Relaxed surfaces of Te3K6Rb6Cs2Si4F24 (R-3m)

Miller indices refer to the conventional cell with roughly a = 6.0 Å, c = 101.2 Å. A slab's termination, or an adsorbate's site, needn't be the most stable one. Unless it was free, the lattice is the bulk crystal's, which may come from another functional.

A (0001) slab (2 Cs, 24 F, 6 K, 6 Rb, 4 Si and 3 Te atoms), relaxed in r2SCAN:
45
Lattice="5.9555 0 0 -2.9777 5.1576 0 0 0 47.7659" pbc="T T F"
Cs 0 0 8.328
F -1.206 2.742 8.758
F 1.206 2.742 8.758
F 0 4.831 8.758
Si 0 3.438 9.729
F 0 2.053 10.714
F -1.2 4.131 10.714
F 1.2 4.131 10.714
Rb 2.978 1.719 10.965
Rb 0 3.438 13.37
F 1.779 1.027 13.601
F 4.177 1.027 13.601
F 2.978 3.104 13.601
Si 2.978 1.719 14.585
F 2.978 0.334 15.565
F 1.778 2.412 15.565
F 4.178 2.412 15.565
Rb 0 0 15.723
K 2.978 1.719 18.105
Te 0 0 19.3
K 0 3.438 20.385
K 0 0 22.799
Te 0 3.438 23.883
K 2.978 1.719 24.967
K 0 3.438 27.381
Te 2.978 1.719 28.466
K 0 0 29.661
Rb 2.978 1.719 32.043
F 0 1.385 32.201
F -1.778 4.465 32.201
F 1.778 4.465 32.201
Si 0 0 33.181
F 1.199 0.692 34.164
F 4.756 0.692 34.164
F 2.978 3.773 34.164
Rb 0 3.438 34.396
Rb 0 0 36.801
F -1.2 2.746 37.052
F 1.2 2.746 37.052
F 0 4.824 37.052
Si 0 3.438 38.037
F 0 2.046 39.007
F -1.206 4.135 39.007
F 1.206 4.135 39.007
Cs 2.978 1.719 39.438

A (10-17) slab (6 Cs, 72 F, 18 K, 18 Rb, 12 Si and 9 Te atoms), relaxed in r2SCAN:
135
Lattice="5.9555 0 0 -2.9777 35.8929 0 0 0 28.7348" pbc="T T F"
Cs 2.978 11.919 7.984
Rb 2.978 1.431 8.318
Rb 0 6.53 8.28
F 1.77 8.929 8.323
F 4.186 8.929 8.323
F 0 12.489 8.257
Rb 0 17.318 8.347
F 2.978 6.837 8.395
F -1.207 14.585 8.356
F 1.207 14.585 8.356
F 0 1.701 8.503
F 1.208 3.799 8.46
F 4.747 3.799 8.46
F 2.978 17.628 8.51
F 1.771 19.724 8.604
F 4.185 19.724 8.604
K 2.978 32.315 8.647
K 2.978 22.339 8.689
K 0 27.351 8.658
Si 2.978 8.265 9.301
Si 0 13.847 9.274
Si 0 3.117 9.426
Si 2.978 18.979 9.522
Te 0 33.968 9.631
Te 0 24.031 9.717
Te 2.978 28.988 9.693
F 1.203 13.107 10.239
F 4.753 13.107 10.239
F 1.781 7.605 10.325
F 4.174 7.605 10.325
F 2.978 9.686 10.255
F 0 15.185 10.337
F 1.2 2.443 10.438
F 4.756 2.443 10.438
F 0 4.524 10.396
F 1.779 18.244 10.491
F 4.176 18.244 10.491
Rb 2.978 4.861 10.638
Cs 0 10.189 10.574
F 2.978 20.325 10.582
Rb 2.978 15.508 10.651
K 2.978 35.739 10.75
Rb 0 20.583 10.848
K 2.978 25.666 10.921
K 0 30.645 10.868
Rb 2.978 8.308 13.035
Rb 0 3.225 13.057
Cs 0 13.631 13.073
Rb 2.978 18.936 13.192
K 2.978 29.042 13.242
K 0 34.057 13.169
F 2.978 3.499 13.3
F 1.778 5.582 13.298
F 4.177 5.582 13.298
K 0 23.964 13.291
F 0 8.614 13.365
F 1.201 10.694 13.398
F 4.754 10.694 13.398
F 2.978 14.159 13.363
F 1.778 16.238 13.397
F 4.177 16.238 13.397
F 0 19.243 13.478
F -1.2 21.325 13.476
F 1.2 21.325 13.476
Si 2.978 4.887 14.278
Te 2.978 35.709 14.301
Si 0 9.981 14.369
Si 2.978 15.536 14.365
Te 2.978 25.701 14.434
Te 0 30.705 14.367
Si 0 20.63 14.457
F 1.778 4.192 15.259
F 4.177 4.192 15.259
F 2.978 6.274 15.256
F 1.199 9.279 15.337
F 4.756 9.279 15.337
F 1.776 14.824 15.337
F 4.179 14.824 15.337
K 2.978 1.554 15.443
F 0 11.359 15.372
F 2.978 16.903 15.37
F -1.199 19.935 15.437
F 1.199 19.935 15.437
F 0 22.019 15.434
Rb 0 6.582 15.542
K 2.978 32.368 15.492
K 0 27.353 15.566
Cs 2.978 11.886 15.662
Rb 0 17.209 15.7
Rb 2.978 22.292 15.678
K 2.978 35.744 17.814
Rb 2.978 4.935 17.887
K 0 30.766 17.867
K 2.978 25.671 17.985
Rb 0 10.01 18.083
Rb 0 20.656 18.097
F 0 5.193 18.153
F 1.199 7.273 18.244
F 4.757 7.273 18.244
Cs 2.978 15.328 18.16
F 2.978 20.994 18.338
F -1.778 23.074 18.297
F 1.778 23.074 18.297
F 2.978 10.333 18.398
F -1.196 17.913 18.41
F 1.196 17.913 18.41
F 1.775 12.411 18.496
F 4.18 12.411 18.496
F 0 15.831 18.48
Te 2.978 1.487 19.018
Te 2.978 32.422 19.042
Te 0 27.442 19.104
Si 0 6.539 19.212
Si 2.978 22.4 19.309
Si 0 17.252 19.434
Si 2.978 11.671 19.46
K 0 3.179 20.045
F 1.207 5.793 20.131
F 4.748 5.793 20.131
K 2.978 29.095 20.088
K 0 34.059 20.077
F 0 7.89 20.225
F 2.978 23.817 20.232
F 0 18.681 20.34
F -1.77 21.718 20.275
F 1.77 21.718 20.275
Rb 2.978 8.199 20.388
F 1.77 10.933 20.379
F 4.185 10.933 20.379
F -1.208 16.588 20.412
F 1.208 16.588 20.412
Rb 0 24.086 20.417
F 2.978 13.029 20.478
Rb 2.978 18.988 20.455
Cs 0 13.598 20.75

A (1 0 -1 10) slab (6 Cs, 72 F, 18 K, 18 Rb, 12 Si and 9 Te atoms), relaxed in r2SCAN with the first 66 atoms held:
135
Lattice="5.9555 0 0 0 37.9346 0 0 0 31.6354" pbc="T T F"
Si 0 5.217 12.65
F 2.978 11.826 12.773
Cs 0 12.431 12.84
K 2.978 31.5 12.788
F 1.778 9.764 13.044
F 4.178 9.764 13.044
Te 2.978 0.215 13.264
F 0 6.721 13.438
K 0 26.516 13.393
Rb 2.978 7.076 13.633
F 1.2 4.656 13.712
F 4.756 4.656 13.712
Te 0 33.26 13.822
F 1.2 23.929 13.931
F 4.756 23.929 13.931
Rb 2.978 21.509 14.01
F 0 21.864 14.205
K 0 2.069 14.25
Te 2.978 28.37 14.379
F 1.778 18.821 14.599
F 4.178 18.821 14.599
Cs 0 16.154 14.804
F 2.978 16.759 14.87
K 2.978 35.019 14.856
Si 0 23.368 14.993
K 0 30.13 15.413
F 1.201 13.221 15.517
F 4.755 13.221 15.517
Rb 2.978 10.793 15.601
Si 2.978 18.268 15.658
F 0 11.159 15.789
F 0 24.87 15.784
Rb 2.978 25.168 16.007
F 1.199 22.805 16.056
F 4.756 22.805 16.056
Rb 0 5.755 16.234
F 1.779 8.117 16.185
F 4.177 8.117 16.185
F 2.978 6.052 16.457
F 2.978 19.763 16.452
Si 0 12.654 16.583
Rb 0 20.13 16.64
F 1.777 17.701 16.724
F 4.178 17.701 16.724
K 2.978 0.793 16.828
Si 2.978 7.554 17.248
F 0 14.164 17.371
Cs 2.978 14.768 17.437
K 0 33.838 17.385
F 1.2 12.101 17.642
F 4.755 12.101 17.642
Te 0 2.553 17.862
F 2.978 9.058 18.036
K 2.978 28.854 17.99
Rb 0 9.413 18.231
F 1.778 6.994 18.31
F 4.178 6.994 18.31
Te 2.978 35.597 18.419
F 1.778 26.266 18.529
F 4.178 26.266 18.529
Rb 0 23.846 18.608
K 2.978 4.406 18.848
F 2.978 24.201 18.802
Te 0 30.707 18.977
F 1.2 21.159 19.197
F 4.755 21.159 19.197
K 0 29.122 8.374
K 2.978 24.179 9.068
F 1.771 21.56 9.364
F 4.185 21.56 9.364
Te 2.978 30.871 9.371
Rb 0 19.127 9.507
F 2.978 19.474 9.597
Te 0 25.996 9.868
F 1.207 16.42 9.967
F 4.748 16.42 9.967
Cs 2.978 13.732 10.061
F 0 14.336 10.207
K 0 32.423 10.29
Si 2.978 20.967 10.386
F 1.775 10.873 10.913
F 4.181 10.873 10.913
K 2.978 27.761 10.896
Si 0 15.841 10.994
Rb 0 8.489 11.128
F 2.978 8.8 11.209
F 2.978 22.463 11.224
Rb 0 22.759 11.44
F 1.78 20.393 11.458
F 4.176 20.393 11.458
F 1.207 5.783 11.603
F 4.749 5.783 11.603
Rb 2.978 3.461 11.659
F 0 17.329 11.827
F 0 3.703 11.882
Si 2.978 10.316 11.966
Rb 2.978 17.709 12.038
F 1.203 15.263 12.064
F 4.753 15.263 12.064
K 0 36.492 12.475
K 0 37.262 19.241
Cs 2.978 18.546 19.41
F 0 19.109 19.571
Si 2.978 25.71 19.606
K 2.978 32.409 19.842
Rb 0 13.259 20.202
F 1.775 15.707 20.17
F 4.18 15.707 20.17
Si 0 20.651 20.303
F 2.978 13.641 20.412
F 2.978 27.223 20.366
F 1.771 25.143 20.647
F 4.184 25.143 20.647
Rb 0 27.47 20.561
Rb 2.978 8.219 20.798
F 1.198 10.585 20.78
F 4.757 10.585 20.78
F 0 8.517 21.024
F 0 22.193 21
Rb 2.978 22.466 21.125
Si 2.978 15.132 21.241
K 0 3.419 21.399
F 1.206 20.137 21.375
F 4.749 20.137 21.375
Si 0 10.015 21.854
F 2.978 16.638 22.026
Cs 0 17.237 22.195
Te 2.978 4.982 22.289
F 1.771 14.555 22.27
F 4.185 14.555 22.27
F 0 11.512 22.638
Rb 2.978 11.85 22.734
F 1.207 9.427 22.881
F 4.749 9.427 22.881
K 0 6.833 23.208

A (0001) slab (4 Cs, 48 F, 12 K, 12 Rb, 8 Si and 6 Te atoms), relaxed in r2SCAN with the first 46 atoms held:
90
Lattice="5.9555 0 0 -2.9777 5.1576 0 0 0 81.5812" pbc="T T F"
Te 0 3.438 23.883
K 2.978 1.719 24.983
K 0 3.438 27.395
Te 2.978 1.719 28.495
K 0 0 29.7
Rb 2.978 1.719 32.087
F 0 1.386 32.251
F -1.778 4.465 32.251
F 1.778 4.465 32.251
Si 0 0 33.231
F 1.199 0.692 34.215
F 4.756 0.692 34.215
F 2.978 3.773 34.215
Rb 0 3.438 34.443
Rb 0 0 36.864
F -1.2 2.746 37.106
F 1.2 2.746 37.106
F 0 4.824 37.106
Si 0 3.438 38.079
F 0 2.052 39.067
F -1.201 4.132 39.067
F 1.201 4.132 39.067
Cs 2.978 1.719 39.576
Cs 0 3.438 42.005
F 1.777 1.026 42.514
F 4.178 1.026 42.514
F 2.978 3.106 42.514
Si 2.978 1.719 43.502
F 2.978 0.334 44.475
F 1.778 2.412 44.475
F 4.178 2.412 44.475
Rb 0 0 44.717
Rb 2.978 1.719 47.138
F 0 1.385 47.366
F -1.779 4.465 47.366
F 1.779 4.465 47.366
Si 0 0 48.35
F 1.2 0.693 49.331
F 4.756 0.693 49.331
F 2.978 3.772 49.331
Rb 0 3.438 49.494
K 0 0 51.881
Te 0 3.438 53.086
K 2.978 1.719 54.187
K 0 3.438 56.599
Te 2.978 1.719 57.698
Cs 0 0 8.328
F -1.206 2.742 8.758
F 1.206 2.742 8.758
F 0 4.831 8.758
Si 0 3.438 9.729
F 0 2.053 10.714
F -1.2 4.131 10.714
F 1.2 4.131 10.714
Rb 2.978 1.719 10.965
Rb 0 3.438 13.37
F 1.779 1.027 13.601
F 4.177 1.027 13.601
F 2.978 3.104 13.601
Si 2.978 1.719 14.585
F 2.978 0.334 15.565
F 1.778 2.412 15.565
F 4.178 2.412 15.565
Rb 0 0 15.723
K 2.978 1.719 18.105
Te 0 0 19.3
K 0 3.438 20.385
K 0 0 22.799
K 0 0 58.782
K 2.978 1.719 61.196
Te 0 0 62.281
K 0 3.438 63.476
Rb 0 0 65.859
F -1.2 2.746 66.016
F 1.2 2.746 66.016
F 0 4.824 66.016
Si 0 3.438 66.996
F 0 2.054 67.98
F -1.199 4.131 67.98
F 1.199 4.131 67.98
Rb 2.978 1.719 68.211
Rb 0 3.438 70.616
F 1.778 1.027 70.867
F 4.177 1.027 70.867
F 2.978 3.105 70.867
Si 2.978 1.719 71.853
F 2.978 0.327 72.823
F 1.772 2.415 72.823
F 4.184 2.415 72.823
Cs 0 0 73.254
